Relaxed structures: amorphous Si50B45Al5 oxide

A learned potential made each cell by melting and quenching, and DFT then relaxed it at 0 K.

A cell of the glass, with its volume free (Al2B16O63Si18), relaxed in r2SCAN+rVV10:
99
Lattice="11.0315 0 0 0 11.0315 0 0 0 11.0315" pbc="T T T"
O 10.096 1.086 0.389
Si 6.202 2.656 0.55
O 7.49 1.665 0.631
O 4.24 10.215 0.695
O 1.999 11.02 0.691
O 0.006 5.95 0.766
O 0.946 8.39 0.802
O 6.471 8.934 0.895
O 6.586 4.159 1.082
Si 8.797 0.952 1.319
O 4.939 2.125 1.404
B 3.144 10.669 1.409
O 8.563 10.4 1.606
O 9.911 3.798 1.816
Si 10.966 4.985 2.045
Si 7.185 9.694 2.1
B 3.904 1.936 2.223
O 1.378 4.289 2.274
Si 1.268 8.742 2.341
O 3.476 0.61 2.485
O 2.74 9.455 2.492
B 8.993 3.172 2.613
Si 6.78 4.745 2.59
O 9.009 1.802 2.699
O 7.001 6.347 2.703
O 6.374 10.964 2.694
O 3.145 2.909 2.757
O 0.107 9.686 2.961
B 1.901 3.343 3.077
O 8.023 3.908 3.224
O 1.233 7.37 3.224
O 7.343 8.603 3.294
O 10.522 5.782 3.408
O 5.47 4.386 3.461
B 6.772 7.385 3.586
B 11.014 7.011 3.718
Al 3.348 10.477 3.873
B 10.322 9.283 3.989
Si 6.037 0.371 4.22
O 5.459 1.89 4.199
O 1.232 2.873 4.22
O 10.237 7.948 4.347
O 9.567 10.194 4.608
Si 5.459 3.401 4.747
O 6.011 7.271 4.72
O 4.863 10.404 4.667
O 2.057 10.672 4.936
O 7.367 0.486 5.102
O 3.806 5.949 5.311
B 1.25 3.413 5.463
O 4.016 3.594 5.482
B 3.265 4.736 5.523
Si 8.816 0.099 5.643
O 6.718 3.824 5.663
O 1.908 4.579 5.724
O 9.75 1.442 5.894
Si 5.03 6.827 5.933
B 10.987 1.466 6.427
Si 2.093 10.768 6.536
O 0.623 2.758 6.553
O 4.236 8.064 6.638
O 8.528 5.487 6.826
O 0.627 0.396 6.898
Si 7.07 4.777 6.934
O 5.909 5.935 6.981
O 8.569 10.384 7.044
O 3.29 0.674 7.05
B 2.923 8.117 7.097
O 2.223 9.287 7.148
O 10.673 6.477 7.157
B 9.33 6.443 7.415
O 5.123 2.05 7.518
O 2.288 6.965 7.458
B 3.76 1.854 7.577
O 2.978 2.775 8.133
O 7.093 3.725 8.173
Si 0.943 6.386 8.153
O 8.794 7.367 8.271
Al 1.358 3.221 8.376
Si 8.352 10.992 8.523
O 7.122 0.988 8.626
Si 6.281 2.369 8.581
O 1.12 4.872 8.559
O 9.63 0.86 8.863
O 0.692 7.235 9.516
O 8.208 9.709 9.49
O 0.573 2.327 9.59
Si 8.432 8.104 9.646
O 0.688 10.711 9.799
O 2.803 9.641 9.932
Si 10.792 1.019 9.962
O 5.703 2.674 10.059
O 6.999 7.52 10.121
O 4.916 8.594 10.14
B 1.82 10.44 10.482
B 3.994 9.489 10.596
B 6.121 8.354 10.75
O 9.552 7.864 10.795
Si 0.041 7.342 10.966

A cell of the glass, with its volume free (Al2B16O63Si18), relaxed in r2SCAN+rVV10:
99
Lattice="11.1646 0 0 0 11.1646 0 0 0 11.1646" pbc="T T T"
Al 3.894 5.836 0.087
O 4.827 7.52 0.105
O 7.182 7.558 0.122
Si 8.773 7.206 0.203
O 7.082 3.59 0.329
O 4.942 4.575 0.505
O 2.974 10.853 0.472
B 6.028 7.976 0.687
O 9.512 2.576 0.933
B 5.863 3.699 0.949
O 8.963 5.81 1.012
O 2.513 6.168 1.046
O 9.532 8.39 1.026
O 5.861 8.723 1.803
O 4.871 0.698 1.92
Si 3.343 0.16 1.98
B 9.921 1.892 2.023
O 1.809 3.884 2.019
O 5.642 2.948 2.093
B 9.245 9.224 2.052
Si 1.677 5.488 2.211
O 0.105 5.877 2.264
Si 9.693 5.632 2.444
O 9.086 0.97 2.593
O 2.483 1.398 2.564
O 0.007 2.005 2.562
O 8.005 9.387 2.63
O 10.195 10.037 2.603
B 5.337 1.757 2.653
B 6.676 9.223 2.79
Si 1.458 2.59 2.901
O 3.144 10.006 2.886
O 9.391 4.195 3.145
B 9.65 11.1 3.309
O 9.004 6.743 3.422
O 2.337 5.942 3.646
B 2.945 7.144 3.918
B 2.373 9.597 3.925
O 5.431 1.572 4.014
O 4.314 7.186 4.023
O 6.101 9.543 3.98
O 2.189 8.256 4.147
O 1.585 3.123 4.444
O 7.496 3.039 4.596
Si 8.931 3.76 4.651
O 1.77 10.527 4.722
O 9.687 11.144 4.657
O 6.759 6.638 4.867
Si 8.386 6.597 4.917
Si 6.037 2.613 5.081
O 9.957 2.62 5.133
O 5.11 3.956 5.153
Si 5.28 7.133 5.312
B 6.223 9.541 5.345
B 1.524 3.969 5.492
O 8.816 5.143 5.494
Si 9.923 1.152 5.774
O 8.982 7.823 5.756
O 5.509 8.577 6.036
O 6.984 10.438 6.01
O 0.575 4.646 6.09
Si 1.033 10.545 6.16
O 0.077 9.259 6.269
O 0.222 0.782 6.359
O 2.792 3.888 6.374
Si 4.334 4.559 6.427
O 4.488 6.154 6.364
O 6.005 1.985 6.584
O 8.759 0.965 6.883
Si 9.937 8.519 6.865
O 2.935 1.668 7.237
O 2.156 10.569 7.337
Si 7.94 10.779 7.27
B 2.381 2.872 7.457
O 9.767 3.572 7.636
O 8.995 9.608 7.586
O 4.846 3.971 7.84
Al 0.122 4.354 7.824
B 2.77 0.468 7.917
O 10.482 7.406 7.855
Si 6.046 2.87 7.965
O 7.435 3.668 7.992
O 1.45 3.269 8.279
B 8.723 3.368 8.426
O 7.137 10.997 8.634
B 10.311 6.646 8.986
O 11.009 5.514 9.088
O 3.286 0.386 9.158
O 5.789 1.952 9.262
O 8.881 2.855 9.681
O 3.533 6.569 9.67
O 3.625 9.009 9.751
Si 6.479 0.605 9.875
O 9.383 7.113 9.902
B 3.971 7.755 10.093
Si 3.796 10.53 10.288
O 5.378 10.786 10.518
O 7.549 1.04 11.009
Si 8.238 2.53 11.106

A cell of the glass, with its volume free (Al2B16O63Si18), relaxed in r2SCAN+rVV10:
99
Lattice="10.9399 0 0 0 10.9399 0 0 0 10.9399" pbc="T T T"
O 1.258 9.319 0.081
O 5.613 10.164 0.206
O 8.156 3.44 0.338
Si 4.431 3.415 0.376
O 4.946 4.968 0.413
O 7.311 6.181 0.402
O 1.042 1.626 0.486
B 0.004 9.751 0.49
Si 7.295 2.087 0.616
O 5.735 2.465 0.62
Si 2.199 8.147 0.719
Si 5.137 8.747 0.821
O 9.406 5.305 0.984
B 9.037 4.025 1.233
O 3.575 8.809 1.237
O 3.364 2.929 1.482
O 10.272 9.134 1.519
Al 2.161 1.697 1.761
O 1.332 7.5 1.926
O 8.005 1.471 1.974
O 6.08 8.368 2.06
O 9.521 3.309 2.278
B 9.207 1.953 2.396
O 2.497 0.217 2.562
Si 0.224 8.417 2.689
O 10.244 1.249 2.953
O 1.329 2.551 3.225
B 2.299 10.082 3.33
O 4.827 5.065 3.5
O 1.024 9.533 3.538
O 10.255 7.491 3.636
Si 6.634 8.485 3.553
B 0.079 2.116 3.705
B 3.531 5.416 3.76
O 3.2 6.736 3.799
O 7.873 7.473 3.788
O 7.151 9.991 3.815
O 2.517 4.496 3.938
B 2.403 3.159 3.992
O 3.351 9.443 3.953
O 7.075 4.532 4.088
B 9.092 7.088 4.153
O 5.633 1.222 4.319
B 5.751 4.403 4.273
O 3.163 2.255 4.635
Si 3.818 8.025 4.556
O 5.448 8.049 4.555
Si 6.886 0.289 4.808
O 8.241 1.156 4.944
O 10.593 2.563 4.891
O 9.194 6.133 5.245
Si 4.664 2.131 5.267
O 5.272 3.615 5.333
Al 7.851 4.791 5.628
Si 9.299 2.054 5.799
O 3.42 7.835 6.11
O 6.421 10.606 6.235
O 8.58 3.379 6.309
B 10.014 6.456 6.367
O 10.642 7.646 6.414
O 6.728 5.716 6.53
O 4.552 1.431 6.725
O 10.06 1.078 6.839
B 4.242 8.444 7.026
Si 5.205 0.029 7.246
O 4.094 9.796 7.216
O 10.05 5.514 7.32
B 10.092 10.727 7.257
O 0.341 10.005 7.352
O 8.894 10.097 7.526
Si 6.434 6.687 7.743
O 5.199 7.737 7.665
O 7.765 7.65 7.82
Si 0.283 8.427 7.755
O 1.646 7.692 8.227
O 1.741 3.238 8.542
Si 8.568 8.847 8.523
O 5.803 0.16 8.72
O 2.96 5.256 8.745
B 0.53 2.712 8.897
Si 10.182 5.103 8.884
O 10.061 8.278 8.913
O 10.344 3.502 8.956
O 6.112 5.768 9.045
B 2.828 3.898 9.053
O 0.341 1.396 9.201
Si 1.951 6.431 9.229
O 8.863 5.659 9.62
O 0.53 5.761 9.577
O 7.679 9.399 9.744
O 3.737 3.243 9.837
Si 6.655 10.631 9.997
O 7.524 0.974 10.43
B 0.328 0.97 10.495
Si 5.862 6.08 10.605
O 2.563 7.022 10.584
O 5.251 7.567 10.679
O 10.442 10.843 10.807
B 8.52 5.748 10.936

A cell of the glass, with its volume free (AlB17O63Si18), relaxed in r2SCAN+rVV10:
99
Lattice="11.058 0 0 0 11.058 0 0 0 11.058" pbc="T T T"
O 5.02 10.087 0.045
Si 7.514 4.358 0.33
O 10.979 4.585 0.344
O 3.297 8.127 0.255
Si 1.522 4.707 0.509
O 6.633 5.613 0.865
O 7.053 0.607 1.035
O 10.791 10.952 0.985
O 1.885 6.132 1.166
O 1.978 3.475 1.429
Si 2.277 7.673 1.425
O 0.951 8.602 1.493
O 8.144 3.667 1.617
B 5.547 5.691 1.68
O 4.759 4.6 1.99
Si 10.967 9.72 2.023
B 7.86 0.633 2.111
O 5.151 6.903 2.168
O 9.478 9.05 2.232
B 8.975 2.91 2.341
O 8.768 1.555 2.462
B 8.296 9.272 2.832
Si 2.104 2.884 2.928
O 3.037 7.747 2.862
O 1.594 1.341 2.962
O 10.017 3.443 2.999
B 4.74 3.746 3.047
O 7.825 10.609 3.065
B 4.211 7.118 3.159
O 3.672 2.925 3.306
O 7.434 8.345 3.328
O 0.391 10.387 3.406
B 0.829 0.568 3.802
O 5.801 3.659 3.892
O 1.28 3.807 3.99
Si 10.758 3.999 4.316
O 6.409 1.451 4.367
O 4.417 6.695 4.434
B 7.789 7.718 4.502
O 10.387 5.54 4.556
Al 7.493 0.225 4.838
B 5.777 2.555 4.756
O 9.111 7.817 4.812
O 0.496 1.026 5.037
O 6.916 7.037 5.27
O 8.955 0.816 5.48
Si 10.204 6.839 5.481
O 0.538 7.635 5.475
O 10.246 3.177 5.607
Si 5.414 6.67 5.702
O 6.865 10.005 5.792
Si 10.285 1.57 5.89
O 5.116 2.663 5.963
O 1.614 9.647 6.128
B 1.43 8.293 6.248
O 5.478 5.223 6.382
O 4.819 7.694 6.814
Si 5.007 3.839 7.045
O 9.639 6.452 6.953
O 2.587 0.511 7.114
O 2.209 7.593 7.126
B 6.401 10.102 7.056
B 1.77 10.494 7.179
O 5.48 0.03 7.391
O 10.591 1.382 7.469
O 3.514 4.046 7.701
Si 3.618 7.676 7.901
O 6.849 9.234 8.011
O 10.647 8.501 8.088
B 2.787 1.313 8.218
O 6.01 3.451 8.279
Si 9.772 7.163 8.398
O 1.128 10.291 8.39
B 5.217 0.685 8.55
O 4.037 1.364 8.786
Si 0.137 2.042 8.811
O 1.767 2.034 8.78
B 0.063 9.553 8.804
O 3.641 6.383 8.859
O 3.787 8.955 8.906
O 10.589 3.532 8.995
Si 3.41 4.818 9.146
O 8.372 7.493 9.144
O 10.62 6.165 9.335
Si 7.172 8.529 9.409
O 6.163 0.735 9.56
B 5.76 3.639 9.613
Si 10.205 4.745 9.996
O 5.82 7.843 10.045
O 10.546 9.867 9.993
O 10.713 1.209 10.116
O 4.639 4.284 10.051
O 2.102 4.616 10.051
O 8.64 4.849 10.35
Si 4.467 8.723 10.39
O 7.566 9.708 10.483
O 6.659 3.272 10.564
B 10.701 11.042 10.693
Si 6.446 10.846 10.828

A cell of the glass, with its volume free (Al2B16O63Si18), relaxed in r2SCAN+rVV10:
99
Lattice="11.0716 0 0 0 11.0716 0 0 0 11.0716" pbc="T T T"
O 9.854 6.337 0.276
O 3.717 7.196 0.308
B 9.514 7.681 0.364
B 6.642 10.708 0.603
O 0.792 1.935 0.681
O 10.118 3.997 0.685
O 5.603 0.539 0.781
O 4.259 2.841 0.759
O 0.422 10.303 0.949
O 6.187 7.486 1.049
B 9.653 5.24 1.062
O 8.767 8.246 1.35
Si 1.066 0.598 1.537
Si 4.66 7.774 1.524
O 2.657 0.276 1.627
O 4.46 9.354 1.732
O 7.344 10.256 1.694
B 8.328 9.372 2.039
Si 4.231 3.571 2.193
O 3.102 4.768 2.167
O 8.954 5.336 2.215
O 5.701 4.174 2.567
O 1.58 7.089 2.643
Si 3.436 10.265 2.58
O 4.217 7.008 2.869
O 0.452 0.848 3
Si 2.846 6.131 3.05
B 1.334 8.366 3.128
O 8.95 9.525 3.247
O 2.352 9.282 3.273
O 3.882 2.537 3.38
O 0.106 8.798 3.49
B 9.846 8.524 3.575
O 4.146 0.169 3.662
Si 8.784 5.87 3.717
B 3.445 1.349 3.854
O 7.182 5.881 4.013
O 9.409 7.317 4.005
Si 6.112 4.66 4.069
B 0.969 0.888 4.252
O 2.246 1.305 4.518
O 2.523 5.701 4.583
O 9.592 4.836 4.653
O 4.743 5.074 4.79
O 6.835 3.51 4.97
B 3.448 4.842 5.183
O 0.182 0.525 5.29
O 3.068 3.878 6.013
O 0.149 3.444 6.242
Si 10.02 4.489 6.163
Si 7.123 3.743 6.552
Si 0.567 0.38 6.838
O 4.979 9.758 6.813
Al 1.717 3.34 6.922
O 8.69 3.922 6.898
O 10.468 5.895 6.895
O 6.249 5.019 7.032
O 1.159 9.959 7.073
O 4.292 0.925 7.316
O 6.595 2.45 7.331
O 1.681 1.483 7.369
B 6.359 6.302 7.448
O 5.256 7.129 7.367
B 5.151 10.989 7.373
O 10.279 0.715 7.634
B 0.455 6.223 7.653
O 7.565 6.731 7.938
Si 4.693 8.553 7.876
O 1.318 5.169 8.045
O 0.691 7.501 8.027
O 3.101 8.432 8.107
O 6.307 0.061 8.232
Si 1.553 8.854 8.196
Al 3.152 1.549 8.444
O 2.741 3.284 8.54
O 7.626 9.051 8.499
Si 6.769 1.621 8.676
B 7.652 7.745 8.847
Si 9.833 1.232 9.088
O 8.285 1.606 9.147
B 6.635 9.79 9.23
Si 2.234 4.624 9.307
O 5.371 9.08 9.269
O 10.669 2.552 9.548
O 3.387 5.643 9.635
O 1.225 9.592 9.601
O 5.83 2.197 9.838
O 3.535 1.018 10.04
O 10.091 0.007 10.086
O 5.562 6.237 10.192
O 7.613 7.403 10.209
B 4.214 6.354 10.428
O 7.054 10.341 10.436
O 1.343 4.241 10.576
O 10.193 8.474 10.55
Si 11.007 9.847 10.552
Si 4.763 1.585 10.926
Si 0.165 3.183 10.939
B 6.474 7.038 10.856

A cell of the glass, with its volume free (Al2B16O63Si18), relaxed in r2SCAN+rVV10:
99
Lattice="11.3249 0 0 0 11.3249 0 0 0 11.3249" pbc="T T T"
O 3.454 0.996 0.2
Si 7.067 9.855 0.319
O 3.608 5.473 0.493
O 7.562 0.018 0.691
O 5.522 9.674 0.818
O 5.488 7.301 0.96
B 0.48 3.205 1.123
B 4.84 8.513 1.054
O 7.972 8.765 1.079
O 7.093 2.271 1.183
O 10.661 2.473 1.331
B 7.895 1.143 1.364
O 3.501 8.489 1.379
O 5.836 4.684 1.497
Si 4.783 5.933 1.485
Si 3.292 0.845 1.779
Si 6.962 3.665 1.959
O 0.896 4.15 2.034
O 8.358 4.435 2.049
B 2.798 9.424 2.084
O 8.945 1.175 2.249
O 0.495 6.724 2.176
O 10.249 8.945 2.221
O 1.842 1.358 2.289
O 3.35 10.654 2.286
O 4.512 1.732 2.423
B 10.181 1.75 2.376
Si 8.688 8.551 2.495
O 1.546 9.146 2.576
Si 0.252 8.214 2.783
O 8.588 6.975 2.879
Si 0.447 5.335 3.031
O 4.301 6.307 2.978
Si 8.778 5.446 3.264
O 10.916 1.553 3.533
O 6.529 3.152 3.578
O 10.286 5.062 3.617
Si 5.47 1.761 3.724
O 7.969 9.404 3.657
O 6.437 0.516 3.773
Si 1.193 1.444 3.777
O 4.957 9.307 4.004
B 3.854 5.764 4.124
Al 6.518 10.156 4.138
O 3.995 4.418 4.298
O 1.394 5.454 4.327
O 11.163 7.866 4.319
O 1.907 2.727 4.452
O 7.754 5.033 4.462
O 1.549 0.192 4.74
B 7.134 3.875 4.806
O 4.494 2.049 4.963
Si 3.314 3.19 5.092
O 3.278 6.543 5.111
B 4.547 9.736 5.204
B 1.964 6.213 5.325
B 10.619 8.415 5.429
O 11.034 9.669 5.79
O 3.322 9.852 5.755
O 5.739 10.285 5.874
O 7.005 3.332 5.974
Si 2.259 11.036 6.116
O 9.783 7.701 6.251
O 1.329 6.613 6.462
O 3.014 3.513 6.642
O 3.031 0.912 6.82
O 0.227 4.6 7.088
B 0.108 9.85 7.101
B 0.433 5.921 7.244
B 6.176 10.281 7.23
O 1.24 10.563 7.284
Al 7.629 3.696 7.635
O 9.341 3.884 7.579
O 6.784 9.124 7.571
Si 3.161 2.262 7.679
Si 10.032 7.817 7.88
O 5.997 0.026 7.992
B 10.597 4.013 7.95
O 10.782 9.248 8.133
O 4.679 2.34 8.161
O 6.875 5.152 8.208
O 11.039 6.601 8.218
O 7.255 2.283 8.583
Si 5.916 1.47 8.747
O 8.702 7.765 8.755
O 2.051 2.25 8.852
B 6.011 5.837 8.953
Si 7.218 8.371 8.953
O 11.11 3.608 9.174
O 6.183 7.189 9.261
O 4.863 5.287 9.478
Si 1.282 3.393 9.733
O 2.313 4.662 9.672
O 7.195 9.531 10.077
O 5.419 1.15 10.266
Si 3.758 4.643 10.423
O 4.186 3.133 10.829
B 4.367 1.785 10.862
O 1.155 3.002 11.29
